Relaxed surfaces of Bi3Ga5O12 (Ia-3d)

Miller indices refer to the conventional cell with roughly a = 12.5 Å. A slab's termination, or an adsorbate's site, needn't be the most stable one. Unless it was free, the lattice is the bulk crystal's, which may come from another functional.

A (100) slab (24 Bi, 40 Ga and 96 O atoms), relaxed in r2SCAN+rVV10 with the first 68 atoms held:
160
Lattice="12.4966 0 0 0 12.4966 0 0 0 26.9566" pbc="T T F"
O 10.651 0.39 11.268
O 1.845 5.858 11.268
O 8.094 6.638 11.268
O 4.403 12.107 11.268
O 0.649 1.845 11.526
O 11.848 4.403 11.526
O 5.6 8.094 11.526
O 6.897 10.651 11.526
Ga 0 0 11.916
Ga 6.248 0 11.916
Bi 3.124 1.562 11.916
Ga 9.372 1.562 11.916
Ga 3.124 4.686 11.916
Bi 9.372 4.686 11.916
Ga 0 6.248 11.916
Ga 6.248 6.248 11.916
Bi 3.124 7.81 11.916
Ga 9.372 7.81 11.916
Ga 3.124 10.935 11.916
Bi 9.372 10.935 11.916
O 5.6 1.845 12.306
O 6.897 4.403 12.306
O 0.649 8.094 12.306
O 11.848 10.651 12.306
O 8.094 0.39 12.565
O 4.403 5.858 12.565
O 10.651 6.638 12.565
O 1.845 12.107 12.565
O 10.021 2.734 13.195
O 2.476 3.514 13.195
O 8.724 8.982 13.195
O 3.773 9.762 13.195
Bi 0 3.124 13.478
Ga 6.248 3.124 13.478
Ga 0 9.372 13.478
Bi 6.248 9.372 13.478
O 12.107 0.649 13.762
O 0.39 5.6 13.762
O 6.638 6.897 13.762
O 5.858 11.848 13.762
O 3.514 1.279 14.392
O 8.982 4.97 14.392
O 2.734 7.527 14.392
O 9.762 11.218 14.392
O 7.527 2.476 14.65
O 4.97 3.773 14.65
O 11.218 8.724 14.65
O 1.279 10.021 14.65
Bi 1.562 0 15.04
Ga 4.686 0 15.04
Bi 7.81 0 15.04
Ga 10.935 0 15.04
Ga 3.124 3.124 15.04
Ga 9.372 3.124 15.04
Ga 1.562 6.248 15.04
Bi 4.686 6.248 15.04
Ga 7.81 6.248 15.04
Bi 10.935 6.248 15.04
Ga 3.124 9.372 15.04
Ga 9.372 9.372 15.04
O 1.279 2.476 15.43
O 11.218 3.773 15.43
O 4.97 8.724 15.43
O 7.527 10.021 15.43
O 9.762 1.279 15.689
O 2.734 4.97 15.689
O 8.982 7.527 15.689
O 3.514 11.218 15.689
Bi 12.489 3.225 7.351
O 5.871 6.631 7.5
O 6.647 12.072 7.47
Ga 0.886 10.154 7.563
O 0.451 1.044 7.678
O 12.114 5.411 7.722
O 11.695 10.553 7.731
O 1.711 8.622 8.036
O 2.326 11.176 8.033
O 10.041 7.791 8.154
O 9.14 1.349 8.289
O 3.378 4.896 8.277
O 4.923 2.359 8.452
O 7.645 3.902 8.457
Bi 4.974 0.017 8.628
Ga 7.935 0.008 8.628
Bi 7.603 6.248 8.624
Bi 11.061 0.012 8.723
Ga 4.663 6.161 8.715
Bi 1.562 6.169 8.845
Ga 10.895 6.313 8.808
Ga 1.59 0.19 8.857
O 11.236 2.737 9.004
Ga 3.301 3.12 8.972
Ga 9.274 3.156 8.964
O 1.27 3.634 9.046
Ga 9.235 9.195 8.981
Ga 3.214 9.32 9.001
O 9.154 11.083 9.139
O 4.862 10.06 9.199
O 7.526 8.64 9.267
O 9.844 4.991 9.521
O 3.539 7.459 9.498
O 2.723 1.376 9.563
O 6.667 0.526 10.001
O 5.916 5.604 10.032
Bi 6.294 3.139 10.066
O 12.168 6.962 10.1
O 0.373 11.914 10.079
Ga 6.201 9.381 10.262
Ga 12.491 3.128 10.369
Bi 12.443 9.288 10.457
O 8.736 2.743 10.712
O 3.815 3.541 10.718
O 10.144 9.002 10.702
O 2.364 9.751 10.674
O 5.871 0.745 16.228
O 0.376 6.942 16.213
O 12.119 11.787 16.222
O 6.63 5.528 16.257
Bi 6.382 3.139 16.528
Ga 6.259 9.35 16.6
Ga 12.486 3.115 16.679
Bi 12.483 9.376 16.846
O 3.726 2.764 16.881
O 8.663 3.492 16.853
O 2.511 8.983 16.886
O 9.978 9.768 16.914
O 10.611 5.844 17.47
O 4.395 6.493 17.493
O 8.006 12.199 17.489
O 1.814 0.5 17.679
O 11.827 1.742 17.714
O 0.653 4.477 17.727
O 6.602 8.049 17.939
O 5.846 10.609 17.92
Ga 6.204 0.09 17.984
Ga 6.313 6.104 18.044
Ga 0.038 6.294 17.961
Ga 12.408 12.412 17.997
Bi 2.892 4.713 18.062
Bi 9.54 7.828 18.144
Ga 3.247 1.518 18.184
Ga 9.316 4.688 18.204
Ga 3.207 7.79 18.159
Bi 2.966 10.874 18.17
Ga 9.273 11.011 18.176
Bi 9.69 1.706 18.256
O 11.739 7.934 18.488
O 0.742 10.762 18.455
O 4.441 0.176 18.599
O 1.845 6.633 18.622
O 8.071 5.949 18.676
O 10.665 12.09 18.732
O 6.638 1.801 18.798
O 5.59 4.562 18.84
O 10.044 3.503 19.321
O 4.036 8.947 19.288
O 8.393 9.842 19.283
Ga 5.352 2.886 19.424
O 3.589 2.641 19.649
Bi 6.268 9.365 19.605

A (110) slab (24 Bi, 40 Ga and 96 O atoms), relaxed in r2SCAN+rVV10 with the first 88 atoms held:
160
Lattice="10.8224 0 0 -3.6075 10.2035 0 0 0 32.1329" pbc="T T F"
O 6.749 0.62 11.465
O 5.877 9.583 11.465
Ga 1.804 2.551 11.648
Ga 7.215 2.551 11.648
Ga 0 7.653 11.648
Ga 5.411 7.653 11.648
O 7.681 4.482 11.831
O 4.945 5.722 11.831
O 0.888 0.939 12.383
O 0.916 9.265 12.383
O 3.469 1.851 12.495
O -1.665 8.352 12.495
O 8.88 2.168 12.677
O 3.746 8.036 12.677
Ga 9.921 0.638 12.753
Bi -0.902 4.464 12.753
Bi 2.706 5.739 12.753
Ga 2.706 9.566 12.753
O 1.338 3.675 13.229
O 0.466 6.529 13.229
O 6.299 2.721 13.412
O 6.327 7.482 13.412
Bi 2.706 0 13.857
Ga 4.509 2.551 13.857
Bi 6.313 5.102 13.857
Ga -2.706 7.653 13.857
O 4.073 4.295 14.303
O 8.553 5.909 14.303
O 9.608 0.065 14.486
O 3.018 10.139 14.486
Bi 8.117 1.913 14.962
Ga 0.902 3.189 14.962
O -0.888 3.66 15.037
O 2.691 6.544 15.037
Ga 0.902 7.015 14.962
Bi 4.509 8.29 14.962
O 4.197 1.337 15.22
O -2.393 8.867 15.22
O 1.215 1.401 15.332
O 0.589 8.802 15.332
O 7.354 4.019 15.884
O 5.273 6.184 15.884
Ga 0 0 16.066
Ga 5.411 0 16.066
Ga -1.804 5.102 16.066
Ga 3.607 5.102 16.066
O 1.942 4.019 16.249
O -0.139 6.184 16.249
O 6.626 1.401 16.801
O 6 8.802 16.801
O 9.608 1.337 16.913
O 3.018 8.867 16.913
O 4.524 3.66 17.096
O 8.102 6.544 17.096
Bi 2.706 1.913 17.171
Ga 6.313 3.189 17.171
Ga 6.313 7.015 17.171
Bi -0.902 8.29 17.171
O 4.197 0.065 17.647
O -2.393 10.139 17.647
O -1.338 4.295 17.83
O 3.142 5.909 17.83
Bi 8.117 0 18.276
Ga -0.902 2.551 18.276
Bi 0.902 5.102 18.276
Ga 2.706 7.653 18.276
O 0.888 2.721 18.721
O 0.916 7.482 18.721
O 6.749 3.675 18.904
O 5.877 6.529 18.904
Ga 4.509 0.638 19.38
Bi 4.509 4.464 19.38
Bi 8.117 5.739 19.38
Ga -2.706 9.566 19.38
O 3.469 2.168 19.456
O -1.665 8.036 19.456
O 8.88 1.851 19.638
O 3.746 8.352 19.638
O 6.299 0.939 19.75
O 6.327 9.265 19.75
O 2.27 4.482 20.302
O -0.466 5.722 20.302
Ga 1.804 2.551 20.485
Ga 7.215 2.551 20.485
Ga 0 7.653 20.485
Ga 5.411 7.653 20.485
O 1.338 0.62 20.667
O 0.466 9.583 20.667
O -0.306 6.991 7.564
O 5.227 9.048 7.577
O 3.149 0.002 7.708
O 2.339 2.989 7.696
Ga 4.966 0.06 7.806
O 6.317 1.176 7.807
O -1.058 3.508 7.977
Bi 7.604 3.46 8.046
Bi 6.201 7.319 8.229
O 2.282 5.905 8.311
Ga -1.009 8.427 8.33
Ga 1.921 1.418 8.416
O -2.823 8.525 8.366
Ga 3.102 4.296 8.646
O 2.234 8.938 8.725
O 4.894 4.732 8.785
O 7.893 5.352 8.848
O 0.167 0.98 8.873
Bi 0.074 5.425 8.852
Bi 4.231 10.022 9.107
Ga -0.716 2.462 9.495
Ga 2.648 7.282 9.472
O 8.234 2.445 9.858
O 4.401 7.743 9.891
O -0.5 8.739 10.097
O 2.411 1.365 10.212
O 6.923 7.293 10.527
Ga 4.788 4.402 10.59
Ga 8.003 5.811 10.594
Bi -2.759 9.489 10.562
Bi 4.512 0.807 10.731
O 5.586 2.796 10.739
O 2.919 4.05 10.659
O 0.181 3.276 10.856
O -1.027 6.106 10.897
O 1.605 6.852 10.898
O 4.385 6.106 21.236
O 7.016 6.852 21.235
O 5.592 3.276 21.277
Bi 9.924 0.807 21.402
O 0.174 2.796 21.393
O 8.33 4.05 21.474
Ga -0.623 4.402 21.542
Ga 2.592 5.811 21.539
O 1.512 7.293 21.606
Bi 2.652 9.489 21.571
O 7.823 1.365 21.921
O 4.911 8.739 22.036
O -1.01 7.743 22.242
O 2.823 2.445 22.275
Ga 4.695 2.462 22.638
Ga 8.059 7.282 22.66
Bi -1.181 10.022 23.026
O 5.578 0.98 23.26
O -0.517 4.732 23.347
O 2.482 5.352 23.285
Bi 5.485 5.425 23.281
O 7.645 8.938 23.408
Ga 8.514 4.296 23.487
Ga 7.333 1.418 23.717
O 7.693 5.905 23.822
Ga 4.402 8.427 23.803
O 2.588 8.525 23.767
Bi 0.79 7.319 23.904
Bi 2.193 3.46 24.087
O 4.353 3.508 24.156
Ga 10.377 0.06 24.327
O 0.906 1.176 24.326
O 8.56 0.002 24.425
O 7.75 2.989 24.437
O 5.106 6.991 24.568
O -0.184 9.048 24.556

A (100) slab (24 Bi, 40 Ga and 96 O atoms), relaxed in r2SCAN+rVV10 with the first 84 atoms held:
160
Lattice="12.4966 0 0 0 12.4966 0 0 0 29.3007" pbc="T T F"
Ga 0 3.124 11.526
Bi 6.248 3.124 11.526
Bi 0 9.372 11.526
Ga 6.248 9.372 11.526
O 3.773 2.734 11.81
O 8.724 3.514 11.81
O 2.476 8.982 11.81
O 10.021 9.762 11.81
O 1.845 0.39 12.44
O 10.651 5.858 12.44
O 4.403 6.638 12.44
O 8.094 12.107 12.44
O 11.848 1.845 12.698
O 0.649 4.403 12.698
O 6.897 8.094 12.698
O 5.6 10.651 12.698
Ga 0 0 13.088
Ga 6.248 0 13.088
Ga 3.124 1.562 13.088
Bi 9.372 1.562 13.088
Bi 3.124 4.686 13.088
Ga 9.372 4.686 13.088
Ga 0 6.248 13.088
Ga 6.248 6.248 13.088
Ga 3.124 7.81 13.088
Bi 9.372 7.81 13.088
Bi 3.124 10.935 13.088
Ga 9.372 10.935 13.088
O 6.897 1.845 13.478
O 5.6 4.403 13.478
O 11.848 8.094 13.478
O 0.649 10.651 13.478
O 4.403 0.39 13.737
O 8.094 5.858 13.737
O 1.845 6.638 13.737
O 10.651 12.107 13.737
O 2.476 2.734 14.367
O 10.021 3.514 14.367
O 3.773 8.982 14.367
O 8.724 9.762 14.367
Bi 0 3.124 14.65
Ga 6.248 3.124 14.65
Ga 0 9.372 14.65
Bi 6.248 9.372 14.65
O 0.39 0.649 14.934
O 12.107 5.6 14.934
O 5.858 6.897 14.934
O 6.638 11.848 14.934
O 8.982 1.279 15.564
O 3.514 4.97 15.564
O 9.762 7.527 15.564
O 2.734 11.218 15.564
O 4.97 2.476 15.822
O 7.527 3.773 15.822
O 1.279 8.724 15.822
O 11.218 10.021 15.822
Ga 1.562 0 16.212
Bi 4.686 0 16.212
Ga 7.81 0 16.212
Bi 10.935 0 16.212
Ga 3.124 3.124 16.212
Ga 9.372 3.124 16.212
Bi 1.562 6.248 16.212
Ga 4.686 6.248 16.212
Bi 7.81 6.248 16.212
Ga 10.935 6.248 16.212
Ga 3.124 9.372 16.212
Ga 9.372 9.372 16.212
O 11.218 2.476 16.602
O 1.279 3.773 16.602
O 7.527 8.724 16.602
O 4.97 10.021 16.602
O 2.734 1.279 16.861
O 9.762 4.97 16.861
O 3.514 7.527 16.861
O 8.982 11.218 16.861
O 6.638 0.649 17.491
O 5.858 5.6 17.491
O 12.107 6.897 17.491
O 0.39 11.848 17.491
Ga 0 3.124 17.775
Bi 6.248 3.124 17.775
Bi 0 9.372 17.775
Ga 6.248 9.372 17.775
O 0.016 7.649 7.789
O 12.48 11.095 7.789
Ga 0 9.372 8.259
Bi 0 3.124 8.464
O 11.847 1.05 8.809
O 0.649 5.199 8.809
O 6.796 6.946 8.808
O 5.7 11.799 8.808
O 3.758 1.654 9.224
O 8.739 4.595 9.224
Bi 11.394 6.664 9.278
O 2.907 7.554 9.316
O 9.59 11.191 9.316
Bi 1.102 12.081 9.278
O 11.15 8.915 9.594
O 1.347 9.83 9.594
Ga 10.687 0.06 9.839
Ga 1.81 6.188 9.839
Bi 5.009 6.629 9.824
Bi 7.488 12.116 9.824
Ga 4.513 0.102 9.918
Ga 7.984 6.146 9.918
Ga 2.998 2.987 10.142
Ga 9.498 3.262 10.142
Ga 3.141 9.318 10.099
Ga 9.356 9.427 10.099
O 1.184 2.579 10.182
O 11.313 3.67 10.182
O 4.94 8.711 10.428
O 7.556 10.034 10.428
O 9.545 1.431 10.464
O 2.951 4.818 10.464
O 9.068 7.532 10.551
O 3.429 11.213 10.551
O 0.415 6.89 11.007
O 12.082 11.855 11.007
O 5.818 0.709 11.27
O 6.678 5.539 11.27
O 8.688 2.807 17.986
O 3.809 3.441 17.986
O 10.022 9.004 18.068
O 2.474 9.741 18.068
O 8.075 6.559 18.653
O 4.422 12.186 18.653
O 0.676 1.809 18.879
O 11.821 4.439 18.879
O 5.875 8.098 19.083
O 6.621 10.647 19.083
Ga 0.318 0.007 19.281
Ga 6.176 0.138 19.257
Ga 6.321 6.11 19.257
Ga 12.179 6.241 19.281
Ga 9.324 7.712 19.338
Bi 3.214 7.86 19.305
Bi 9.282 10.885 19.305
Ga 3.173 11.033 19.338
Bi 2.908 2.163 19.42
Bi 9.589 4.086 19.42
O 1.124 7.346 19.507
O 11.372 11.399 19.507
O 5.685 1.864 19.802
O 6.812 4.384 19.802
O 10.653 6.757 20.082
O 1.843 11.988 20.082
O 7.794 0.017 20.319
O 10.16 2.172 20.268
O 2.337 4.076 20.268
O 4.703 6.231 20.319
O 8.467 9.014 20.371
O 4.03 9.731 20.371
Bi 6.248 9.372 20.762
Ga 8.636 1.518 20.881
Ga 3.861 4.73 20.881
Ga 6.248 3.124 21.113
O 7.715 2.557 21.973
O 4.781 3.691 21.973
